Relaxed structures from a DFT study of these cases:
- a 2-atom Rh cluster on α-cristobalite SiO2(101) with 4.9 Si-H per nm²
- a single Rh adatom on α-cristobalite SiO2(101) with 4.9 Si-H per nm²
- a 3-atom Rh cluster on α-cristobalite SiO2(101) with 4.9 Si-H per nm²

They can include metastable forms and reference structures, such as a clean host or a free molecule. Learned potentials proposed many of the starting structures, and made any amorphous part.

A slab (H16O56RhSi32, net moment 1 μB), relaxed in r2SCAN+rVV10 with the first 40 atoms held:
105
Lattice="12.8567 0 0 -2.0524 12.6918 0 0 0 26.7" pbc="T T F"
H 7.08 2.814 2
H 3.353 5.987 2
H -0.375 9.16 2
H 8.755 12.333 2
H 1.73 0.184 2.474
H 10.859 3.357 2.474
H 7.132 6.53 2.474
H 3.405 9.703 2.474
O 5.86 1.102 3.332
O 2.133 4.275 3.332
O 11.262 7.448 3.332
O 7.535 10.621 3.332
Si 6.589 2.542 3.355
Si 2.862 5.715 3.355
Si -0.866 8.888 3.355
Si 8.264 12.061 3.355
Si 2.254 0.294 3.843
O 9.267 0.518 3.774
Si 11.383 3.467 3.843
O 5.539 3.691 3.774
Si 7.656 6.64 3.843
O 1.812 6.864 3.774
Si 3.929 9.813 3.843
O 10.941 10.037 3.774
O 0 2.816 3.898
O 9.129 5.989 3.898
O 5.402 9.162 3.898
O 1.675 12.335 3.898
Si 5.232 0.017 4.345
O 2.383 1.84 4.29
Si 1.505 3.19 4.345
O 11.512 5.013 4.29
Si 10.634 6.363 4.345
O 7.785 8.186 4.29
Si 6.907 9.536 4.345
O 4.058 11.359 4.29
O 7.806 2.578 4.414
O 4.078 5.75 4.414
O 0.351 8.923 4.414
O 9.48 12.096 4.414
Si 5.37 4.895 4.838
Si 1.651 8.062 4.847
Si 10.778 11.237 4.846
Si 9.105 1.722 4.857
O 10.415 2.667 4.861
O 6.68 5.843 4.87
O 2.954 9.02 4.868
O -0.772 12.19 4.868
O 5.275 0.637 5.839
O 1.544 3.794 5.845
O 10.67 7.023 5.824
O 6.942 10.148 5.843
O 5.08 4.34 6.324
O 1.485 7.441 6.329
O 10.576 10.628 6.327
O 8.921 1.163 6.36
O 9.668 5.01 7.123
Si 4.825 0.242 7.337
Si 10.24 6.509 7.295
O 5.825 8.269 7.294
Si 6.495 9.744 7.337
O 2.107 11.463 7.297
O 0.533 1.909 7.375
Si 1.14 3.407 7.359
O 7.351 3.705 7.438
Si 5.889 4.312 7.717
O 11.07 0.722 7.823
O 3.637 6.882 7.819
Si 2.141 7.51 7.805
O -0.106 10.1 7.768
Si -1.618 10.663 7.8
O 3.739 1.306 7.878
Si 9.552 1.272 7.852
O 0.033 4.445 7.905
O 9.081 7.492 7.905
O 5.422 10.806 7.898
Si 8.741 4.177 8.216
O 6.087 0.286 8.342
O 2.431 3.519 8.33
O 6.024 5.841 8.334
O 11.499 6.62 8.297
Si 5.135 7.222 8.316
O 2.242 9.042 8.312
O 7.771 9.741 8.328
Si 1.388 10.418 8.306
Si 12.576 0.919 8.372
O -1.596 12.167 8.386
O 9.544 2.773 8.451
O 8.692 0.304 8.819
Si 3.662 2.603 8.849
O 5.046 3.447 8.785
O 1.229 6.649 8.814
Si 9.01 8.834 8.838
O 10.371 9.693 8.76
Si -0.116 5.747 8.861
Si 5.296 12.106 8.865
Rh 8.05 5.707 9.646
H 12.586 1.464 9.737
H 5.16 7.757 9.688
H 1.359 10.971 9.669
H 3.441 2.201 10.241
H 8.767 8.418 10.229
H 5.063 11.681 10.249
H -0.354 5.353 10.251
H 9.384 5.43 10.384

A slab (H16O56RhSi32, net moment 1 μB), relaxed in r2SCAN+rVV10 with the first 40 atoms held:
105
Lattice="12.8567 0 0 -2.0524 12.6918 0 0 0 26.7" pbc="T T F"
H 7.08 2.814 2
H 3.353 5.987 2
H -0.375 9.16 2
H 8.755 12.333 2
H 1.73 0.184 2.474
H 10.859 3.357 2.474
H 7.132 6.53 2.474
H 3.405 9.703 2.474
O 5.86 1.102 3.332
O 2.133 4.275 3.332
O 11.262 7.448 3.332
O 7.535 10.621 3.332
Si 6.589 2.542 3.355
Si 2.862 5.715 3.355
Si -0.866 8.888 3.355
Si 8.264 12.061 3.355
Si 2.254 0.294 3.843
O 9.267 0.518 3.774
Si 11.383 3.467 3.843
O 5.539 3.691 3.774
Si 7.656 6.64 3.843
O 1.812 6.864 3.774
Si 3.929 9.813 3.843
O 10.941 10.037 3.774
O 0 2.816 3.898
O 9.129 5.989 3.898
O 5.402 9.162 3.898
O 1.675 12.335 3.898
Si 5.232 0.017 4.345
O 2.383 1.84 4.29
Si 1.505 3.19 4.345
O 11.512 5.013 4.29
Si 10.634 6.363 4.345
O 7.785 8.186 4.29
Si 6.907 9.536 4.345
O 4.058 11.359 4.29
O 7.806 2.578 4.414
O 4.078 5.75 4.414
O 0.351 8.923 4.414
O 9.48 12.096 4.414
Si 9.105 1.719 4.849
Si 5.375 4.893 4.843
Si 1.647 8.065 4.846
O 10.405 2.678 4.864
O 6.679 5.846 4.866
O 2.954 9.016 4.869
Si 10.779 11.243 4.854
O -0.764 12.182 4.862
O 5.241 0.621 5.847
O 1.626 3.836 5.82
O 6.922 10.143 5.845
O 10.654 6.952 5.858
O 8.904 1.134 6.338
O 5.152 4.297 6.323
O 1.413 7.472 6.33
O 10.559 10.705 6.357
O 0.194 1.996 6.983
Si 0.9 3.433 7.197
Si 4.665 0.345 7.329
O 9.14 5.332 7.287
Si 10.019 6.69 7.319
O 5.515 8.484 7.321
Si 6.317 9.892 7.32
O 1.892 11.588 7.357
O -0.161 4.62 7.521
O 3.605 1.506 7.721
O 9.093 7.937 7.737
O 5.309 11.092 7.709
Si 9.476 1.329 7.841
Si 5.668 4.47 7.841
Si 1.952 7.588 7.847
Si -1.749 10.919 7.869
O 10.946 0.698 7.984
O 7.113 3.773 8.019
O 3.432 6.958 7.965
O -0.295 10.219 7.986
O 9.564 2.9 8.231
O 5.839 6.026 8.25
Si 12.475 1.183 8.324
O 2.035 9.123 8.339
O -1.597 12.461 8.31
O 5.857 0.412 8.419
O 1.978 3.434 8.431
Si 8.635 4.215 8.356
O 11.189 6.55 8.444
Si 4.948 7.375 8.359
O 7.494 9.881 8.425
Si 1.233 10.532 8.402
Si -0.309 5.719 8.695
O 8.467 0.564 8.844
Si 3.381 2.677 8.82
O 4.594 3.747 8.806
O 0.952 6.719 8.79
Si 8.858 9.109 8.838
Si 5.137 12.267 8.82
O 10.094 10.145 8.862
H 8.743 4.758 9.719
H 5.018 7.897 9.732
H 1.332 11.068 9.768
Rh -0.096 2.726 9.914
H -0.409 4.954 9.989
H 3.251 2.143 10.178
H 8.705 8.538 10.18
H 4.971 11.7 10.162
H 0.243 1.335 10.495

A slab (H16O56RhSi32, net moment 1 μB), relaxed in r2SCAN+rVV10 with the first 40 atoms held:
105
Lattice="12.8567 0 0 -2.0524 12.6918 0 0 0 26.7" pbc="T T F"
H 7.08 2.814 2
H 3.353 5.987 2
H -0.375 9.16 2
H 8.755 12.333 2
H 1.73 0.184 2.474
H 10.859 3.357 2.474
H 7.132 6.53 2.474
H 3.405 9.703 2.474
O 5.86 1.102 3.332
O 2.133 4.275 3.332
O 11.262 7.448 3.332
O 7.535 10.621 3.332
Si 6.589 2.542 3.355
Si 2.862 5.715 3.355
Si -0.866 8.888 3.355
Si 8.264 12.061 3.355
Si 2.254 0.294 3.843
O 9.267 0.518 3.774
Si 11.383 3.467 3.843
O 5.539 3.691 3.774
Si 7.656 6.64 3.843
O 1.812 6.864 3.774
Si 3.929 9.813 3.843
O 10.941 10.037 3.774
O 0 2.816 3.898
O 9.129 5.989 3.898
O 5.402 9.162 3.898
O 1.675 12.335 3.898
Si 5.232 0.017 4.345
O 2.383 1.84 4.29
Si 1.505 3.19 4.345
O 11.512 5.013 4.29
Si 10.634 6.363 4.345
O 7.785 8.186 4.29
Si 6.907 9.536 4.345
O 4.058 11.359 4.29
O 7.806 2.578 4.414
O 4.078 5.75 4.414
O 0.351 8.923 4.414
O 9.48 12.096 4.414
Si 9.102 1.719 4.845
Si 5.375 4.891 4.846
Si 10.777 11.239 4.846
O 10.408 2.673 4.868
O 6.681 5.843 4.87
Si 1.65 8.07 4.856
O 2.963 9.01 4.862
O -0.776 12.194 4.867
O 5.328 0.676 5.816
O 10.659 6.971 5.844
O 6.929 10.138 5.847
O 1.535 3.784 5.855
O 8.89 1.118 6.326
O 5.147 4.293 6.33
O 10.541 10.661 6.332
O 1.441 7.536 6.364
O 1.954 11.48 7.02
Si 4.681 0.242 7.224
O 0.106 2.102 7.289
Si 0.931 3.494 7.322
O 9.303 5.267 7.313
Si 10.076 6.69 7.323
Si 6.38 9.841 7.335
O 5.675 8.384 7.359
O 3.576 1.37 7.625
O 9.048 7.864 7.736
O 5.312 10.982 7.748
Si 9.446 1.264 7.834
Si 5.715 4.392 7.838
O -0.035 4.704 7.76
O -0.214 10.158 7.846
Si -1.686 10.801 7.814
O 7.199 3.766 7.929
Si 2.005 7.719 7.874
O 10.902 0.578 7.968
O 3.47 7.036 7.963
Si 12.418 0.998 8.349
O 9.604 2.817 8.263
Si 8.712 4.168 8.349
O 5.795 5.923 8.345
Si 1.284 10.652 8.301
O -1.57 12.36 8.265
O 5.803 0.283 8.4
O 2.117 3.392 8.432
O 11.265 6.692 8.417
Si 4.996 7.335 8.398
O 2.138 9.252 8.36
O 7.585 9.914 8.412
Si 3.453 2.541 8.734
O 8.415 0.511 8.821
O 4.737 3.513 8.791
Si -0.245 5.898 8.843
Si 8.899 9.058 8.829
O 10.2 10.018 8.839
Si 5.109 12.18 8.823
O 1.013 6.908 8.859
H 12.503 1.544 9.713
H 8.763 4.697 9.72
H 5.081 7.871 9.764
Rh 1.244 12.186 9.914
H 3.318 1.845 10.057
H -0.412 5.346 10.192
H 8.722 8.514 10.18
H 4.943 11.66 10.185
H 1.234 10.822 10.636

A slab (H16O56RhSi32, net moment 1 μB), relaxed in r2SCAN+rVV10 with the first 40 atoms held:
105
Lattice="12.8567 0 0 -2.0524 12.6918 0 0 0 26.7" pbc="T T F"
H 7.08 2.814 2
H 3.353 5.987 2
H -0.375 9.16 2
H 8.755 12.333 2
H 1.73 0.184 2.474
H 10.859 3.357 2.474
H 7.132 6.53 2.474
H 3.405 9.703 2.474
O 5.86 1.102 3.332
O 2.133 4.275 3.332
O 11.262 7.448 3.332
O 7.535 10.621 3.332
Si 6.589 2.542 3.355
Si 2.862 5.715 3.355
Si -0.866 8.888 3.355
Si 8.264 12.061 3.355
Si 2.254 0.294 3.843
O 9.267 0.518 3.774
Si 11.383 3.467 3.843
O 5.539 3.691 3.774
Si 7.656 6.64 3.843
O 1.812 6.864 3.774
Si 3.929 9.813 3.843
O 10.941 10.037 3.774
O 0 2.816 3.898
O 9.129 5.989 3.898
O 5.402 9.162 3.898
O 1.675 12.335 3.898
Si 5.232 0.017 4.345
O 2.383 1.84 4.29
Si 1.505 3.19 4.345
O 11.512 5.013 4.29
Si 10.634 6.363 4.345
O 7.785 8.186 4.29
Si 6.907 9.536 4.345
O 4.058 11.359 4.29
O 7.806 2.578 4.414
O 4.078 5.75 4.414
O 0.351 8.923 4.414
O 9.48 12.096 4.414
Si 9.103 1.718 4.845
Si 1.643 8.069 4.837
Si 10.78 11.236 4.847
O 10.409 2.67 4.867
Si 5.377 4.895 4.857
O 6.687 5.84 4.859
O 2.953 9.016 4.869
O -0.774 12.192 4.866
O 5.265 0.625 5.844
O 1.546 3.808 5.84
O 10.67 6.968 5.845
O 6.942 10.198 5.823
O 8.897 1.11 6.326
O 1.352 7.516 6.324
O 10.611 10.617 6.329
O 5.197 4.34 6.362
O 5.923 8.194 7.12
Si 4.807 0.233 7.337
O 0.411 1.949 7.292
Si 1.081 3.419 7.334
Si 6.5 9.691 7.293
O 2.079 11.451 7.302
O 9.635 5.092 7.368
Si 10.252 6.586 7.356
O 3.612 6.879 7.455
Si 2.149 7.491 7.722
O 11.062 0.577 7.774
Si 9.553 1.149 7.8
O 7.328 3.892 7.849
O -0.102 10.058 7.827
Si -1.596 10.688 7.807
O 3.737 1.305 7.882
O -0.005 4.49 7.862
Si 5.814 4.455 7.859
O 9.148 7.632 7.891
O 5.341 10.681 7.893
Si 5.005 7.361 8.219
O 6.076 0.23 8.336
Si 12.557 0.903 8.306
O 11.535 6.692 8.336
O 2.287 9.021 8.337
O 7.754 9.801 8.301
Si 1.395 10.4 8.323
O -1.494 12.221 8.312
O 9.583 2.656 8.378
O 2.333 3.461 8.352
Si 8.84 4.096 8.376
O 5.814 5.958 8.451
O 8.677 0.188 8.762
O 4.938 3.498 8.822
Si -0.084 5.779 8.844
O 1.296 6.63 8.784
O 10.343 9.832 8.814
Si 5.268 12.016 8.836
Si 3.603 2.595 8.863
Si 8.998 8.928 8.857
Rh 4.32 8.904 9.642
H 12.53 1.458 9.668
H 8.869 4.641 9.741
H 1.422 10.933 9.695
H 3.379 2.156 10.243
H -0.3 5.366 10.234
H 8.764 8.524 10.244
H 5.028 11.587 10.225
H 5.654 8.63 10.382

A slab (H16O56RhSi32, net moment 1 μB), relaxed in PBEsol with the first 40 atoms held:
105
Lattice="12.8567 0 0 -2.0524 12.6918 0 0 0 26.7" pbc="T T F"
H 7.08 2.814 2
H 3.353 5.987 2
H -0.375 9.16 2
H 8.755 12.333 2
H 1.73 0.184 2.474
H 10.859 3.357 2.474
H 7.132 6.53 2.474
H 3.405 9.703 2.474
O 5.86 1.102 3.332
O 2.133 4.275 3.332
O 11.262 7.448 3.332
O 7.535 10.621 3.332
Si 6.589 2.542 3.355
Si 2.862 5.715 3.355
Si -0.866 8.888 3.355
Si 8.264 12.061 3.355
Si 2.254 0.294 3.843
O 9.267 0.518 3.774
Si 11.383 3.467 3.843
O 5.539 3.691 3.774
Si 7.656 6.64 3.843
O 1.812 6.864 3.774
Si 3.929 9.813 3.843
O 10.941 10.037 3.774
O 0 2.816 3.898
O 9.129 5.989 3.898
O 5.402 9.162 3.898
O 1.675 12.335 3.898
Si 5.232 0.017 4.345
O 2.383 1.84 4.29
Si 1.505 3.19 4.345
O 11.512 5.013 4.29
Si 10.634 6.363 4.345
O 7.785 8.186 4.29
Si 6.907 9.536 4.345
O 4.058 11.359 4.29
O 7.806 2.578 4.414
O 4.078 5.75 4.414
O 0.351 8.923 4.414
O 9.48 12.096 4.414
Si 9.105 1.716 4.861
O 10.415 2.67 4.885
Si 5.38 4.895 4.872
O 6.696 5.837 4.874
Si 1.646 8.068 4.851
O 2.961 9.016 4.886
Si 10.782 11.235 4.859
O -0.768 12.195 4.883
O 6.96 10.2 5.827
O 5.275 0.629 5.853
O 1.544 3.791 5.856
O 10.664 6.947 5.863
O 8.888 1.117 6.354
O 5.185 4.372 6.395
O 1.346 7.536 6.352
O 10.611 10.623 6.353
O 5.936 8.152 7.075
Si 4.771 0.239 7.34
O 0.347 1.974 7.342
Si 6.492 9.66 7.284
O 2.001 11.474 7.277
Si 1.057 3.432 7.359
O 9.647 5.072 7.435
Si 10.244 6.581 7.386
O 3.599 6.889 7.506
Si 2.142 7.53 7.762
O 5.292 10.655 7.831
O 11.019 0.566 7.865
Si 9.504 1.137 7.856
O 3.72 1.34 7.876
O 7.303 3.928 7.904
O -0.009 4.543 7.863
Si 5.787 4.496 7.908
O 9.124 7.632 7.902
O -0.131 10.049 7.909
Si -1.621 10.702 7.85
Si 5 7.409 8.241
O 7.721 9.805 8.327
O 6.015 0.193 8.384
Si 12.522 0.919 8.377
O 2.297 3.473 8.403
O 11.52 6.732 8.383
O 2.302 9.071 8.37
Si 1.375 10.437 8.36
O -1.51 12.239 8.363
O 9.518 2.635 8.474
Si 8.816 4.105 8.453
O 5.784 5.992 8.539
O 8.615 0.149 8.797
O 1.283 6.689 8.847
Si 5.21 11.953 8.839
Si 3.582 2.607 8.896
O 4.911 3.529 8.874
Si -0.09 5.813 8.88
Si 8.97 8.922 8.884
O 10.304 9.851 8.861
Rh 4.391 9.084 9.542
H 1.44 11 9.732
H 12.515 1.47 9.754
H 8.85 4.655 9.829
H 5.758 8.829 10.23
H 4.96 11.418 10.214
H 3.367 2.135 10.28
H -0.303 5.371 10.275
H 8.728 8.506 10.281

A slab (H16O56RhSi32, net moment 1 μB), relaxed in rev-vdW-DF2 with the first 40 atoms held:
105
Lattice="12.8567 0 0 -2.0524 12.6918 0 0 0 26.7" pbc="T T F"
H 7.08 2.814 2
H 3.353 5.987 2
H -0.375 9.16 2
H 8.755 12.333 2
H 1.73 0.184 2.474
H 10.859 3.357 2.474
H 7.132 6.53 2.474
H 3.405 9.703 2.474
O 5.86 1.102 3.332
O 2.133 4.275 3.332
O 11.262 7.448 3.332
O 7.535 10.621 3.332
Si 6.589 2.542 3.355
Si 2.862 5.715 3.355
Si -0.866 8.888 3.355
Si 8.264 12.061 3.355
Si 2.254 0.294 3.843
O 9.267 0.518 3.774
Si 11.383 3.467 3.843
O 5.539 3.691 3.774
Si 7.656 6.64 3.843
O 1.812 6.864 3.774
Si 3.929 9.813 3.843
O 10.941 10.037 3.774
O 0 2.816 3.898
O 9.129 5.989 3.898
O 5.402 9.162 3.898
O 1.675 12.335 3.898
Si 5.232 0.017 4.345
O 2.383 1.84 4.29
Si 1.505 3.19 4.345
O 11.512 5.013 4.29
Si 10.634 6.363 4.345
O 7.785 8.186 4.29
Si 6.907 9.536 4.345
O 4.058 11.359 4.29
O 7.806 2.578 4.414
O 4.078 5.75 4.414
O 0.351 8.923 4.414
O 9.48 12.096 4.414
Si 9.104 1.714 4.865
O 10.417 2.671 4.894
Si 5.378 4.891 4.876
O 6.695 5.839 4.886
Si 1.644 8.065 4.857
O 2.961 9.016 4.895
Si 10.78 11.232 4.865
O -0.766 12.193 4.893
O 6.939 10.204 5.835
O 5.272 0.633 5.854
O 1.551 3.81 5.852
O 10.675 6.972 5.857
O 1.344 7.503 6.35
O 8.885 1.1 6.353
O 5.179 4.326 6.386
O 10.597 10.603 6.354
O 5.905 8.184 7.128
Si 4.777 0.238 7.347
O 0.371 1.951 7.301
Si 1.052 3.426 7.348
Si 6.476 9.695 7.309
O 2.043 11.449 7.295
O 9.599 5.09 7.374
Si 10.223 6.592 7.37
O 3.601 6.839 7.513
O 11.049 0.529 7.825
Si 9.543 1.137 7.84
Si 2.138 7.482 7.764
Si -1.606 10.677 7.842
O 3.692 1.319 7.874
O 7.313 3.831 7.882
Si 5.805 4.437 7.893
O -0.045 4.512 7.854
O 9.105 7.649 7.884
O -0.114 10.015 7.868
O 5.296 10.684 7.902
Si 12.55 0.896 8.346
Si 5.007 7.351 8.262
O 7.719 9.823 8.346
O -1.47 12.22 8.345
O 6.026 0.236 8.39
O 9.609 2.653 8.423
O 2.285 3.473 8.407
Si 8.829 4.087 8.411
O 11.486 6.705 8.394
O 2.304 9.022 8.373
Si 1.388 10.399 8.353
O 5.848 5.95 8.488
O 8.644 0.195 8.816
O 1.264 6.644 8.844
Si 3.566 2.59 8.9
O 4.907 3.502 8.877
Si -0.121 5.779 8.884
Si 8.966 8.928 8.892
O 10.319 9.84 8.87
Si 5.228 12.01 8.878
H 12.533 1.458 9.713
Rh 4.333 8.893 9.699
H 1.421 10.953 9.726
H 8.851 4.651 9.777
H 3.345 2.119 10.279
H -0.333 5.33 10.271
H 8.731 8.495 10.279
H 4.994 11.562 10.27
H 5.679 8.629 10.438

A slab (H16O56Rh2Si32), relaxed in r2SCAN+rVV10 with the first 40 atoms held:
106
Lattice="12.8567 0 0 -2.0524 12.6918 0 0 0 26.7" pbc="T T F"
H 7.08 2.814 2
H 3.353 5.987 2
H -0.375 9.16 2
H 8.755 12.333 2
H 1.73 0.184 2.474
H 10.859 3.357 2.474
H 7.132 6.53 2.474
H 3.405 9.703 2.474
O 5.86 1.102 3.332
O 2.133 4.275 3.332
O 11.262 7.448 3.332
O 7.535 10.621 3.332
Si 6.589 2.542 3.355
Si 2.862 5.715 3.355
Si -0.866 8.888 3.355
Si 8.264 12.061 3.355
Si 2.254 0.294 3.843
O 9.267 0.518 3.774
Si 11.383 3.467 3.843
O 5.539 3.691 3.774
Si 7.656 6.64 3.843
O 1.812 6.864 3.774
Si 3.929 9.813 3.843
O 10.941 10.037 3.774
O 0 2.816 3.898
O 9.129 5.989 3.898
O 5.402 9.162 3.898
O 1.675 12.335 3.898
Si 5.232 0.017 4.345
O 2.383 1.84 4.29
Si 1.505 3.19 4.345
O 11.512 5.013 4.29
Si 10.634 6.363 4.345
O 7.785 8.186 4.29
Si 6.907 9.536 4.345
O 4.058 11.359 4.29
O 7.806 2.578 4.414
O 4.078 5.75 4.414
O 0.351 8.923 4.414
O 9.48 12.096 4.414
Si 9.103 1.724 4.845
Si 10.779 11.241 4.844
O 10.415 2.665 4.865
Si 5.385 4.893 4.854
O 6.675 5.862 4.859
Si 1.643 8.06 4.858
O 2.95 9.015 4.866
O -0.772 12.192 4.868
O 1.576 3.798 5.832
O 10.695 7.047 5.805
O 5.222 0.616 5.85
O 6.902 10.129 5.854
O 8.866 1.172 6.341
O 1.396 7.475 6.343
O 10.547 10.68 6.338
O 5.276 4.305 6.355
O 9.247 5.271 7.042
Si 9.973 6.712 7.2
Si 4.615 0.39 7.33
O 0.146 2.148 7.309
Si 0.913 3.579 7.279
O 5.349 8.552 7.309
Si 6.239 9.904 7.31
O 1.794 11.654 7.378
O -0.132 4.79 7.509
O 8.935 7.898 7.567
O 3.596 1.593 7.697
O 5.309 11.167 7.683
Si 9.423 1.379 7.843
Si 5.774 4.547 7.884
Si 1.864 7.603 7.888
Si 11.061 10.837 7.859
O 10.875 0.678 7.961
O 3.334 6.948 8.048
O -0.333 10.185 8.014
O 7.256 3.98 8.185
O 5.802 6.125 8.237
O 9.621 2.929 8.253
O 2.021 9.161 8.311
O -1.67 12.388 8.317
O 5.802 0.43 8.429
Si 12.39 1.072 8.351
O 2.068 3.606 8.415
Si 8.839 4.366 8.379
O 11.089 6.722 8.398
Si 4.849 7.424 8.371
O 7.399 9.816 8.443
Si 1.195 10.549 8.409
Si 8.769 9.011 8.739
Si 3.425 2.784 8.796
O 4.708 3.767 8.818
Si -0.442 5.778 8.788
O 10.018 10.037 8.801
Si 5.099 12.313 8.816
O 8.406 0.643 8.855
O 0.808 6.837 8.851
H 12.441 1.67 9.71
H 4.952 7.965 9.735
H 1.284 11.071 9.781
Rh 9.63 5.675 10.003
H 8.676 8.33 10.049
H 3.26 2.226 10.142
H 4.952 11.719 10.148
Rh 11.684 4.458 10.402
H 8.818 4.8 10.975
H -0.82 5.647 11.284

A slab (H16O56Rh2Si32), relaxed in r2SCAN+rVV10 with the first 40 atoms held:
106
Lattice="12.8567 0 0 -2.0524 12.6918 0 0 0 26.7" pbc="T T F"
H 7.08 2.814 2
H 3.353 5.987 2
H -0.375 9.16 2
H 8.755 12.333 2
H 1.73 0.184 2.474
H 10.859 3.357 2.474
H 7.132 6.53 2.474
H 3.405 9.703 2.474
O 5.86 1.102 3.332
O 2.133 4.275 3.332
O 11.262 7.448 3.332
O 7.535 10.621 3.332
Si 6.589 2.542 3.355
Si 2.862 5.715 3.355
Si -0.866 8.888 3.355
Si 8.264 12.061 3.355
Si 2.254 0.294 3.843
O 9.267 0.518 3.774
Si 11.383 3.467 3.843
O 5.539 3.691 3.774
Si 7.656 6.64 3.843
O 1.812 6.864 3.774
Si 3.929 9.813 3.843
O 10.941 10.037 3.774
O 0 2.816 3.898
O 9.129 5.989 3.898
O 5.402 9.162 3.898
O 1.675 12.335 3.898
Si 5.232 0.017 4.345
O 2.383 1.84 4.29
Si 1.505 3.19 4.345
O 11.512 5.013 4.29
Si 10.634 6.363 4.345
O 7.785 8.186 4.29
Si 6.907 9.536 4.345
O 4.058 11.359 4.29
O 7.806 2.578 4.414
O 4.078 5.75 4.414
O 0.351 8.923 4.414
O 9.48 12.096 4.414
Si 9.111 1.727 4.848
Si 5.379 4.896 4.843
Si 10.78 11.242 4.848
O 10.406 2.684 4.86
O 6.679 5.852 4.864
Si 1.64 8.057 4.865
O 2.951 9.011 4.867
O -0.767 12.186 4.863
O 1.672 3.82 5.813
O 10.607 7.019 5.816
O 5.216 0.604 5.856
O 6.895 10.13 5.853
O 5.218 4.298 6.335
O 10.551 10.703 6.348
O 8.944 1.208 6.37
O 1.382 7.474 6.35
O 0.047 2.15 6.997
Si 0.824 3.563 7.151
Si 4.614 0.354 7.333
O -0.146 4.838 7.296
O 9.121 5.448 7.316
Si 9.984 6.831 7.284
Si 6.247 9.944 7.321
O 5.388 8.569 7.367
O 1.855 11.591 7.408
O 3.547 1.532 7.685
O 9.016 8.063 7.656
O 5.296 11.209 7.655
Si 9.473 1.419 7.885
Si 5.661 4.529 7.869
Si 1.835 7.54 7.906
Si 11.069 10.959 7.86
O 3.342 6.956 8.021
O -0.351 10.25 8.04
O 10.931 0.799 8.124
O 7.13 3.9 8.165
O 5.768 6.094 8.248
O -1.606 12.521 8.222
Si 12.493 1.248 8.332
O 9.601 3.007 8.289
O 5.799 0.469 8.431
O 1.899 3.489 8.412
Si 8.669 4.341 8.4
O 11.189 6.794 8.351
Si 4.846 7.426 8.387
O 1.931 9.089 8.385
Si 1.186 10.524 8.445
O 7.402 9.937 8.453
Si -0.481 5.699 8.664
O 8.402 0.695 8.848
Si 3.319 2.726 8.754
O 4.554 3.768 8.777
Si 8.793 9.186 8.812
Si 5.106 12.349 8.8
O 0.855 6.654 8.851
O 10.004 10.254 8.85
H 8.925 4.867 9.772
H 4.932 7.928 9.766
H 1.304 11.063 9.809
Rh 11.4 4.147 9.928
Rh 0.37 2.533 9.984
H 3.128 2.186 10.116
H 8.681 8.564 10.135
H 4.971 11.746 10.13
H 12.194 1.827 10.881
H -0.655 4.837 11.03

A slab (H16O56Rh2Si32), relaxed in r2SCAN+rVV10 with the first 40 atoms held:
106
Lattice="12.8567 0 0 -2.0524 12.6918 0 0 0 26.7" pbc="T T F"
H 7.08 2.814 2
H 3.353 5.987 2
H -0.375 9.16 2
H 8.755 12.333 2
H 1.73 0.184 2.474
H 10.859 3.357 2.474
H 7.132 6.53 2.474
H 3.405 9.703 2.474
O 5.86 1.102 3.332
O 2.133 4.275 3.332
O 11.262 7.448 3.332
O 7.535 10.621 3.332
Si 6.589 2.542 3.355
Si 2.862 5.715 3.355
Si -0.866 8.888 3.355
Si 8.264 12.061 3.355
Si 2.254 0.294 3.843
O 9.267 0.518 3.774
Si 11.383 3.467 3.843
O 5.539 3.691 3.774
Si 7.656 6.64 3.843
O 1.812 6.864 3.774
Si 3.929 9.813 3.843
O 10.941 10.037 3.774
O 0 2.816 3.898
O 9.129 5.989 3.898
O 5.402 9.162 3.898
O 1.675 12.335 3.898
Si 5.232 0.017 4.345
O 2.383 1.84 4.29
Si 1.505 3.19 4.345
O 11.512 5.013 4.29
Si 10.634 6.363 4.345
O 7.785 8.186 4.29
Si 6.907 9.536 4.345
O 4.058 11.359 4.29
O 7.806 2.578 4.414
O 4.078 5.75 4.414
O 0.351 8.923 4.414
O 9.48 12.096 4.414
Si 9.105 1.723 4.848
Si 1.651 8.068 4.842
O 10.415 2.667 4.863
Si 5.383 4.9 4.85
O 6.679 5.857 4.859
O 2.952 9.024 4.865
Si 10.77 11.23 4.864
O -0.777 12.184 4.866
O 10.803 6.992 5.813
O 6.884 10.185 5.819
O 5.222 0.612 5.852
O 1.492 3.778 5.855
O 8.876 1.179 6.345
O 1.477 7.468 6.33
O 5.216 4.388 6.375
O 10.516 10.649 6.351
O 9.173 5.326 7
Si 9.959 6.735 7.153
Si 4.579 0.422 7.322
Si 0.894 3.527 7.333
O 8.99 8.009 7.305
O 5.398 8.609 7.317
Si 6.261 9.991 7.288
O 0.185 2.073 7.407
O 1.667 11.738 7.365
O 3.627 1.685 7.661
O -0.173 4.703 7.686
O 5.296 11.224 7.664
Si 9.398 1.436 7.856
Si 5.745 4.596 7.892
Si 1.93 7.696 7.86
Si 10.973 10.718 7.905
O 10.836 0.729 8.032
O -0.378 10.129 8.023
O 7.204 3.975 8.126
O 3.396 7.056 8.139
O 9.577 2.999 8.215
O 2.048 9.261 8.241
Si 8.767 4.418 8.331
O 5.87 6.18 8.309
Si 12.371 1.006 8.442
O 2.078 3.64 8.43
O 11.032 6.654 8.415
Si 4.927 7.509 8.402
O 7.462 9.949 8.361
Si 1.128 10.593 8.385
O -1.785 12.267 8.383
O 5.735 0.412 8.451
Si 8.665 8.872 8.673
O 8.338 0.729 8.849
Si 3.435 2.827 8.803
Si -0.402 5.895 8.757
O 0.827 6.943 8.78
Si 5.073 12.353 8.813
O 4.681 3.862 8.854
O 9.992 9.838 8.852
H 12.483 1.546 9.806
H 5.136 8.047 9.77
H 1.221 11.091 9.765
Rh 9.519 5.684 9.988
Rh 7.728 7.328 9.97
H 3.294 2.225 10.133
H -0.589 5.353 10.118
H 4.96 11.738 10.14
H 8.49 4.979 10.891
H 8.572 8.009 11.044
